Relaxed structures: R-3c LaAlO3(0001) on P63/mmc InSe(0001)

4 cells of LaAlO3(0001) on 7 of InSe(0001), with [11-20] along [5-4-10]; the film is strained by −0.4% and −0.4% in the plane and +0.3% along its normal. The learned potential PET-MAD placed the film on the substrate, for up to three pairs of terminations. DFT then relaxed up to 6 Å on each side of the interface, with the rest of the substrate held and the rest of the film rigid, and the same atoms of each slab alone.

The interface (36 Al, 42 In, 36 La, 108 O and 42 Se atoms), relaxed in r2SCAN+rVV10:
264
Lattice="-2.0128 10.4589 0 -8.0513 -6.9726 0 0 0 60.48" pbc="T T F"
Se -8.045 -4.643 7.729
Se -6.032 -1.156 7.729
Se -2.006 -1.156 7.729
Se -8.045 2.33 7.729
Se -4.019 2.33 7.729
Se -6.032 5.816 7.729
Se -2.006 5.816 7.729
In -8.045 -2.317 8.999
In -4.02 -2.317 8.999
In -6.033 1.17 8.999
In -2.007 1.17 8.999
In -8.045 4.656 8.999
In -4.02 4.656 8.999
In -2.007 8.142 8.999
In -8.051 -2.324 11.796
In -4.026 -2.324 11.796
In -6.038 1.162 11.796
In -2.013 1.162 11.796
In -8.051 4.648 11.796
In -4.026 4.648 11.796
In -2.013 8.135 11.796
Se -8.051 -4.648 13.064
Se -6.038 -1.162 13.064
Se -2.013 -1.162 13.064
Se -8.051 2.324 13.064
Se -4.026 2.324 13.064
Se -6.038 5.811 13.064
Se -2.013 5.811 13.064
Se -8.051 -2.324 16.193
Se -4.026 -2.324 16.193
Se -6.038 1.162 16.193
Se -2.013 1.162 16.193
Se -8.051 4.648 16.193
Se -4.026 4.648 16.193
Se -2.013 8.135 16.193
In -8.051 -4.648 17.461
In -6.038 -1.162 17.461
In -2.013 -1.162 17.461
In -8.051 2.324 17.461
In -4.026 2.324 17.461
In -6.038 5.811 17.461
In -2.013 5.811 17.461
In -8.051 -4.648 20.252
In -6.038 -1.162 20.252
In -2.013 -1.162 20.252
In -8.051 2.324 20.252
In -4.026 2.324 20.252
In -6.038 5.811 20.252
In -2.013 5.811 20.252
Se -8.051 -2.324 21.519
Se -4.026 -2.324 21.519
Se -6.038 1.162 21.519
Se -2.013 1.162 21.519
Se -8.051 4.648 21.519
Se -4.026 4.648 21.519
Se -2.013 8.135 21.519
Se -8.051 -4.648 24.649
Se -6.038 -1.162 24.649
Se -2.013 -1.162 24.649
Se -8.051 2.324 24.649
Se -4.026 2.324 24.649
Se -6.038 5.811 24.649
Se -2.013 5.811 24.649
In -8.059 -2.33 25.879
In -4.016 -2.332 25.906
In -6.038 1.172 25.902
In -2.02 1.158 25.923
In -4.033 4.643 25.943
In -8.051 4.652 25.944
In -2.009 8.143 25.898
In -8.077 -2.429 28.639
In -3.937 -2.401 28.688
In -2.038 1.173 28.72
In -6.025 1.289 28.677
In -1.963 8.197 28.671
In -4.077 4.614 28.754
In -8.065 4.66 28.761
Se -6.037 -1.153 29.737
Se -1.994 5.829 29.847
Se -8.094 -4.665 30.016
Se -1.986 -1.186 29.995
Se -8.038 2.331 30.027
Se -4.026 2.31 30.045
Se -6.048 5.807 30.049
O -3.75 4.598 32.533
O -6.524 -4.162 32.599
La -3.226 6.812 32.727
La -6.166 -1.915 32.812
O -3.437 -2.815 33.006
O -8.453 -1.125 33.038
O -4.508 -0.267 33.133
O -9.566 1.43 33.117
Al -3.293 -1.311 34.027
Al -8.336 0.411 34.019
Al -7.026 -4.743 34.114
Al -4.031 3.983 34.091
O -0.494 1.775 34.871
O -5.522 3.538 34.914
O -3.878 8.132 34.948
O -6.888 -0.581 34.962
O -2.629 0.104 35.011
La -5.065 1.011 34.988
O -7.66 1.85 34.987
O -2.961 2.884 34.953
O -7.996 4.621 35
O -3.686 5.487 35.011
La -6.082 6.283 35.045
La -2.041 9.709 34.981
O -6.741 -3.24 35.052
La -1.052 4.555 35.061
O -4.508 -1.819 35.251
O -1.472 6.915 35.277
Al -2.039 1.593 35.968
Al -7.075 3.33 35.983
Al -3.085 6.865 36.144
Al -6.104 -1.851 36.157
O -1.438 3.025 37.147
O -4.674 6.71 37.139
La -7.104 -4.818 37.25
O -7.687 -1.991 37.161
La -3.035 -1.248 37.217
O -5.503 -0.453 37.241
O -1.111 0.42 37.191
La -8.069 0.498 37.221
O -3.584 1.421 37.152
O -6.149 2.155 37.193
O -8.618 3.146 37.156
La -4.087 3.902 37.245
O -6.475 4.762 37.166
O -2.504 8.265 37.241
O -5.279 -3.14 37.275
O -2.265 5.576 37.276
Al -5.077 1.031 38.283
Al -1.071 4.526 38.288
Al -6.104 6.267 38.286
Al -2.06 9.746 38.282
O -7.679 -6.205 39.389
O -5.56 -4.582 39.387
O -8.024 -3.559 39.387
O -3.654 -2.719 39.389
La -6.08 -1.873 39.387
O -1.534 -1.096 39.387
O -8.686 -0.976 39.389
O -3.998 -0.073 39.387
O -6.566 0.647 39.387
La -2.054 1.613 39.387
O -9.03 1.671 39.387
O -4.66 2.511 39.389
La -7.086 3.357 39.387
O -2.541 4.133 39.387
O -5.005 5.157 39.387
La -3.061 6.843 39.387
Al -7.087 -4.781 40.479
Al -3.061 -1.295 40.479
Al -8.093 0.448 40.479
Al -4.067 3.934 40.479
O -6.496 -3.359 41.571
O -4.587 -1.495 41.573
O -7.155 -0.776 41.567
O -2.47 0.127 41.571
La -5.074 1.032 41.571
O -7.502 1.87 41.571
O -0.562 1.991 41.573
O -3.129 2.71 41.567
O -5.594 3.735 41.573
O -8.161 4.454 41.567
La -1.048 4.518 41.571
O -3.477 5.357 41.571
La -6.08 6.261 41.571
O -1.568 7.221 41.573
O -4.136 7.94 41.567
La -2.055 9.747 41.571
Al -6.08 -1.876 42.663
Al -2.055 1.61 42.663
Al -7.087 3.354 42.663
Al -3.061 6.84 42.663
La -7.086 -4.778 43.755
O -5.005 -2.978 43.754
O -7.573 -2.258 43.754
La -3.061 -1.292 43.755
O -5.667 -0.395 43.756
La -8.093 0.451 43.755
O -0.979 0.508 43.754
O -3.547 1.228 43.754
O -6.011 2.252 43.754
O -8.579 2.971 43.754
O -1.641 3.092 43.756
La -4.067 3.938 43.755
O -6.673 4.835 43.756
O -1.986 5.738 43.754
O -4.553 6.458 43.754
O -2.647 8.321 43.756
Al -5.074 1.029 44.847
Al -1.048 4.516 44.847
Al -6.08 6.259 44.847
Al -2.055 9.745 44.847
O -7.502 -6.264 45.938
O -5.594 -4.4 45.94
O -8.161 -3.681 45.935
O -3.477 -2.778 45.938
La -6.08 -1.874 45.938
O -8.509 -1.035 45.938
O -1.568 -0.914 45.94
O -4.136 -0.195 45.935
O -6.6 0.829 45.94
O -9.168 1.548 45.935
La -2.055 1.613 45.938
O -4.483 2.451 45.938
La -7.087 3.356 45.938
O -2.574 4.316 45.94
O -5.142 5.035 45.935
La -3.061 6.842 45.938
Al -7.066 -4.789 47.028
Al -3.056 -1.296 47.037
Al -8.088 0.447 47.037
Al -4.046 3.926 47.028
O -2.867 2.874 48.045
O -7.899 4.617 48.045
O -7.017 -0.683 48.118
O -2.626 0.186 48.075
La -5.101 0.982 48.1
O -7.658 1.929 48.075
La -1.031 4.558 48.06
La -6.063 6.301 48.06
O -3.998 8.033 48.118
La -2.081 9.697 48.1
O -6.691 -3.294 48.161
O -4.55 -1.678 48.162
O -0.452 1.743 48.157
O -5.484 3.486 48.157
O -3.671 5.422 48.161
O -1.531 7.037 48.162
Al -2.033 1.586 49.157
Al -7.065 3.33 49.157
Al -6.093 -1.855 49.344
Al -3.074 6.86 49.344
O -3.627 1.548 50.063
O -8.659 3.291 50.063
La -7.088 -4.815 50.234
La -4.069 3.9 50.234
La -3.075 -1.26 50.323
O -5.506 -0.369 50.319
O -1.236 0.328 50.349
La -8.107 0.483 50.323
O -6.268 2.071 50.349
O -1.421 2.965 50.286
O -6.453 4.708 50.286
O -2.487 8.346 50.319
O -5.181 -3.146 50.35
O -7.645 -2.045 50.404
O -2.162 5.569 50.35
O -4.626 6.671 50.404
Al -1.087 4.478 51.21
Al -6.12 6.222 51.21
Al -4.827 1.042 51.299
Al -9.859 2.785 51.299
O -3.59 0.012 52.182
O -8.622 1.755 52.182
O -7.764 -6.174 52.323
O -4.745 2.542 52.323
La -1.909 1.663 52.489
La -6.941 3.406 52.489
O -1.409 3.843 52.75
O -6.442 5.586 52.75

The strained slab of R-3c LaAlO3(0001) alone (36 Al, 36 La and 108 O atoms), relaxed in r2SCAN+rVV10:
180
Lattice="-2.0128 10.4589 0 -8.0513 -6.9726 0 0 0 33.6" pbc="T T F"
O -6.665 -4.112 6.71
O -3.645 4.603 6.711
La -6.22 -1.924 6.901
La -3.201 6.792 6.901
O -3.425 -2.835 7.143
O -8.456 -1.092 7.143
O -4.539 -0.304 7.269
O -9.571 1.439 7.269
Al -7.042 -4.738 8.241
Al -3.306 -1.327 8.16
Al -8.338 0.416 8.16
Al -4.023 3.977 8.241
O -0.493 1.782 9.038
O -5.525 3.525 9.038
O -6.895 -0.593 9.086
O -2.632 0.099 9.135
La -5.07 0.996 9.12
O -7.664 1.842 9.135
O -2.963 2.879 9.11
O -7.995 4.622 9.11
O -3.876 8.122 9.086
La -2.051 9.712 9.12
O -6.725 -3.236 9.174
La -1.053 4.542 9.195
O -3.706 5.48 9.174
La -6.085 6.285 9.195
O -4.499 -1.821 9.405
O -1.48 6.895 9.405
Al -2.046 1.587 10.112
Al -7.078 3.33 10.112
Al -6.107 -1.855 10.288
Al -3.087 6.861 10.288
O -7.695 -2 11.288
O -1.121 0.414 11.333
O -3.59 1.41 11.29
O -6.153 2.157 11.333
O -1.446 3.021 11.293
O -8.622 3.153 11.29
O -6.478 4.765 11.293
O -4.676 6.716 11.288
La -7.109 -4.819 11.385
O -5.287 -3.141 11.417
La -3.04 -1.25 11.358
O -5.518 -0.453 11.375
La -8.072 0.493 11.358
La -4.09 3.897 11.385
O -2.268 5.574 11.417
O -2.498 8.263 11.375
Al -5.082 1.028 12.419
Al -1.076 4.522 12.425
Al -6.108 6.265 12.425
Al -2.063 9.743 12.419
O -7.683 -6.209 13.526
O -5.563 -4.586 13.524
O -8.027 -3.563 13.524
O -3.657 -2.723 13.526
La -6.083 -1.877 13.524
O -1.538 -1.1 13.524
O -8.689 -0.979 13.526
O -4.002 -0.076 13.524
O -6.57 0.643 13.524
La -2.058 1.61 13.524
O -9.034 1.667 13.524
O -4.663 2.507 13.526
La -7.09 3.353 13.524
O -2.544 4.13 13.524
O -5.008 5.153 13.524
La -3.064 6.839 13.524
Al -7.09 -4.785 14.617
Al -3.064 -1.299 14.617
Al -8.097 0.444 14.617
Al -4.071 3.931 14.617
O -6.499 -3.363 15.709
O -4.591 -1.499 15.71
O -7.158 -0.78 15.705
O -2.474 0.124 15.709
La -5.077 1.028 15.708
O -7.506 1.867 15.709
O -0.565 1.988 15.71
O -3.132 2.706 15.705
O -5.597 3.731 15.71
O -8.165 4.45 15.705
La -1.052 4.514 15.708
O -3.48 5.353 15.709
La -6.084 6.257 15.708
O -1.571 7.217 15.71
O -4.139 7.936 15.705
La -2.058 9.744 15.708
Al -6.084 -1.88 16.8
Al -2.058 1.607 16.8
Al -7.09 3.35 16.8
Al -3.064 6.836 16.8
La -7.09 -4.782 17.892
O -5.008 -2.982 17.891
O -7.576 -2.262 17.892
La -3.064 -1.296 17.892
O -5.67 -0.398 17.893
La -8.096 0.448 17.892
O -0.983 0.505 17.891
O -3.55 1.224 17.892
O -6.015 2.248 17.891
O -8.582 2.967 17.892
O -1.644 3.088 17.893
La -4.07 3.934 17.892
O -6.676 4.831 17.893
O -1.989 5.734 17.891
O -4.557 6.454 17.892
O -2.651 8.317 17.893
Al -5.077 1.025 18.984
Al -1.052 4.512 18.984
Al -6.084 6.255 18.984
Al -2.058 9.741 18.984
O -7.506 -6.268 20.076
O -5.597 -4.404 20.077
O -8.165 -3.685 20.072
O -3.48 -2.782 20.076
La -6.084 -1.877 20.075
O -8.512 -1.039 20.076
O -1.571 -0.918 20.077
O -4.139 -0.199 20.072
O -6.603 0.826 20.077
O -9.171 1.544 20.072
La -2.058 1.609 20.075
O -4.487 2.448 20.076
La -7.09 3.352 20.075
O -2.578 4.312 20.077
O -5.145 5.031 20.072
La -3.065 6.838 20.075
Al -7.069 -4.793 21.166
Al -3.059 -1.3 21.174
Al -8.091 0.444 21.174
Al -4.05 3.923 21.166
O -2.629 0.182 22.212
La -5.104 0.978 22.237
O -7.661 1.925 22.212
O -2.87 2.87 22.182
O -7.902 4.613 22.182
La -1.034 4.554 22.197
La -6.066 6.297 22.197
La -2.085 9.693 22.237
O -6.694 -3.298 22.298
O -4.553 -1.682 22.299
O -7.021 -0.687 22.255
O -0.456 1.739 22.294
O -5.488 3.482 22.294
O -3.675 5.418 22.298
O -1.534 7.034 22.299
O -4.002 8.029 22.255
Al -2.036 1.583 23.294
Al -7.068 3.326 23.294
Al -6.097 -1.859 23.481
Al -3.078 6.857 23.481
O -3.631 1.544 24.201
O -8.663 3.287 24.201
La -7.092 -4.819 24.371
O -1.424 2.961 24.423
La -4.072 3.897 24.371
O -6.456 4.704 24.423
O -5.184 -3.15 24.487
O -7.649 -2.049 24.541
La -3.078 -1.264 24.46
O -5.51 -0.373 24.456
O -1.239 0.324 24.486
La -8.11 0.479 24.46
O -6.271 2.068 24.486
O -2.165 5.566 24.487
O -4.629 6.667 24.541
O -2.49 8.343 24.456
Al -1.091 4.475 25.348
Al -6.123 6.218 25.348
Al -4.83 1.038 25.436
Al -9.863 2.782 25.436
O -3.593 0.008 26.319
O -8.625 1.752 26.319
O -7.767 -6.178 26.46
O -4.748 2.538 26.46
La -1.912 1.659 26.627
La -6.944 3.402 26.627
O -1.413 3.839 26.888
O -6.445 5.583 26.888
